Relaxed structures: Fm-3m Ar(110) on F-43m BN(110)

1 cell of Ar(110) on 2 of BN(110), with [1-10] along [001]; the film is strained by −1.4% and −1.4% in the plane and +2.0% along its normal. The learned potential PET-MAD placed the film on the substrate, for up to three pairs of terminations. DFT then relaxed up to 6 Å on each side of the interface, with the rest of the substrate held and the rest of the film rigid, and the same atoms of each slab alone.

The interface (Ar10B22N22), relaxed in r2SCAN+rVV10:
54
Lattice="0 3.6106 0 -5.1061 0 0 0 0 46.08" pbc="T T F"
N -3.83 2.765 6.579
N -1.277 2.765 6.579
B -2.554 3.421 6.798
B 0 3.421 6.798
N -2.553 0.923 7.819
N 0 0.923 7.819
B -3.83 1.801 7.802
B -1.277 1.801 7.802
N -3.83 2.706 9.127
N -1.277 2.706 9.127
B -2.553 3.607 9.143
B 0 3.607 9.143
N -2.553 0.903 10.395
N 0 0.903 10.395
B -3.83 1.805 10.395
B -1.276 1.805 10.395
B -2.553 0 11.672
B 0 0 11.672
N -3.83 2.708 11.672
N -1.276 2.708 11.672
N -2.553 0.903 12.948
N 0 0.903 12.948
B -3.83 1.805 12.948
B -1.276 1.805 12.948
B -2.553 0 14.225
B 0 0 14.225
N -3.83 2.708 14.225
N -1.276 2.708 14.225
N -2.553 0.903 15.501
N 0 0.903 15.501
B -3.83 1.805 15.501
B -1.276 1.805 15.501
N -3.829 2.703 16.772
N -1.276 2.703 16.772
B -2.553 3.602 16.761
B 0 3.602 16.761
N -2.553 0.917 18.081
N 0 0.917 18.082
B -3.829 1.793 18.106
B -1.277 1.793 18.106
B -5.106 3.425 19.114
B -2.553 3.424 19.112
N -3.828 2.76 19.323
N -1.277 2.761 19.322
Ar -0.027 0.95 22.024
Ar -2.583 2.752 23.571
Ar -0.028 2.777 26.012
Ar -2.58 0.975 27.866
Ar -0.027 2.78 29.732
Ar -2.58 0.975 31.598
Ar -0.027 2.78 33.465
Ar -2.589 0.96 35.494
Ar -0.065 2.762 37.439
Ar -2.623 0.962 39.414

The strained slab of Fm-3m Ar(110) alone (Ar10), relaxed in r2SCAN+rVV10:
10
Lattice="0 3.6106 0 -5.1061 0 0 0 0 30.72" pbc="T T F"
Ar -0.061 2.745 6.621
Ar -2.613 0.933 8.588
Ar -0.037 2.74 10.54
Ar -2.571 0.977 12.55
Ar -0.018 2.783 14.417
Ar -2.571 0.977 16.283
Ar -0.018 2.783 18.15
Ar -2.58 0.963 20.178
Ar -0.056 2.764 22.124
Ar -2.614 0.964 24.099
